Relaxed crystal structures

NaLiCu2O4 (Cm), relaxed in r2SCAN:
{"group": "Cm", "cell": {"a": 10.23, "b": 2.711, "c": 7.794, "beta": 124.18}, "sites": [["Na", "2a", 0, 0, 0], ["Li", "2a", 0.3001, 0, 0.5594], ["Cu", "2a", 0.1338, 0, 0.7287], ["Cu", "2a", 0.8364, 0, 0.221], ["O", "2a", 0.2577, 0, 0.2929], ["O", "2a", 0.4032, 0, 0.1344], ["O", "2a", 0.5351, 0, 0.7719], ["O", "2a", 0.7309, 0, 0.6814]]}

LiHgO (I4/mmm), relaxed in r2SCAN:
{"group": "I4/mmm", "cell": {"a": 3.513, "c": 16.54}, "sites": [["Hg", "4e", 0, 0, 0.0778], ["Li", "4d", 0, 0.5, 0.25], ["O", "4e", 0, 0, 0.1989]]}

Li2Hg3ZnO4 (Pmm2), relaxed in r2SCAN:
{"group": "Pmm2", "cell": {"a": 3.421, "b": 3.41, "c": 14.262}, "sites": [["Li", "1b", 0, 0.5, 0], ["Li", "1c", 0.5, 0, 0.0004], ["O", "1a", 0, 0, 0.0624], ["Hg", "1a", 0, 0, 0.2029], ["Hg", "1a", 0, 0, 0.3835], ["O", "1a", 0, 0, 0.5243], ["Zn", "1b", 0, 0.5, 0.5934], ["O", "1d", 0.5, 0.5, 0.6623], ["Hg", "1d", 0.5, 0.5, 0.8004], ["O", "1d", 0.5, 0.5, 0.9383]]}

Li2PbO2 (C2/c), relaxed in r2SCAN:
{"group": "C2/c", "cell": {"a": 10.849, "b": 3.648, "c": 6.29, "beta": 106.49}, "sites": [["Pb", "4e", 0, 0.2406, 0.25], ["O", "8f", 0.1535, -0.0064, 0.0782], ["Li", "8f", 0.2345, 0.4885, 0.1171]]}

Li2Hg2O3 (Fmm2), no spin, relaxed in r2SCAN:
{"group": "Fmm2", "cell": {"a": 4.933, "b": 17.342, "c": 4.88}, "sites": [["O", "4a", 0, 0, 0.42], ["Hg", "8c", 0, 0.0954, 0.1916], ["O", "8c", 0, 0.1987, 0.0173], ["Li", "8b", 0.25, 0.25, 0.2681]]}

LiHg2O2 (C2/m), relaxed in r2SCAN:
{"group": "C2/m", "cell": {"a": 5.012, "b": 4.936, "c": 13.954, "beta": 86.36}, "sites": [["Hg", "4i", 0.1536, 0, 0.0706], ["O", "4i", 0.4718, 0, 0.1622], ["Hg", "4i", 0.3529, 0, 0.2998], ["O", "4i", 0.2587, 0, 0.4391], ["Li", "4h", 0, 0.2496, 0.5]]}

Li2Hg3O3 (Cm), relaxed in r2SCAN:
{"group": "Cm", "cell": {"a": 4.943, "b": 4.922, "c": 10.898, "beta": 86.34}, "sites": [["Li", "4b", 0, 0.249, 0], ["O", "2a", 0.2378, 0, 0.0802], ["Hg", "2a", 0.3827, 0, 0.2504], ["Hg", "2a", 0.641, 0, 0.4487], ["O", "2a", 0.967, 0, 0.5644], ["Hg", "2a", 0.8535, 0, 0.7419], ["O", "2a", 0.7613, 0, 0.9201]]}

Li2Hg4O3 (Fmm2), relaxed in r2SCAN:
{"group": "Fmm2", "cell": {"a": 4.902, "b": 26.419, "c": 4.905}, "sites": [["O", "4a", 0, 0, 0.591], ["Hg", "8c", 0, 0.0609, 0.328], ["Hg", "8c", 0, 0.1461, 0.0708], ["O", "8c", 0, 0.2164, -0.0915], ["Li", "8b", 0.25, 0.25, 0.159]]}
